Relaxed crystal structures

FeVSiO5 (C2/c), relaxed in r2SCAN+U:
{"group": "C2/c", "cell": {"a": 7.564, "b": 7.603, "c": 7.329, "beta": 121.52}, "sites": [["V", "4a", 0, 0, 0], ["Fe", "4c", 0.25, 0.25, 0], ["Si", "4e", 0, 0.3729, 0.25], ["O", "4e", 0, 0.8786, 0.25], ["O", "8f", 0.0499, 0.2477, 0.1035], ["O", "8f", 0.3012, 0.0005, 0.1132]]}

Fe2SiO5 (I41/amd), relaxed in r2SCAN+U:
{"group": "I4_1/amd", "origin": 2, "cell": {"a": 5.394, "c": 12.422}, "sites": [["Fe", "8c", 0, 0, 0], ["Si", "4b", 0, 0.25, 0.375], ["O", "4a", 0, 0.75, 0.125], ["O", "16h", 0, 0.5041, 0.3048]]}

FeGeVO5 (C2/c), relaxed in r2SCAN+U:
{"group": "C2/c", "cell": {"a": 7.718, "b": 7.847, "c": 7.397, "beta": 121.45}, "sites": [["V", "4a", 0, 0, 0], ["Fe", "4c", 0.25, 0.25, 0], ["Ge", "4e", 0, 0.3754, 0.25], ["O", "4e", 0, 0.8846, 0.25], ["O", "8f", 0.0436, 0.2485, 0.0865], ["O", "8f", 0.2928, 0.0114, 0.1159]]}
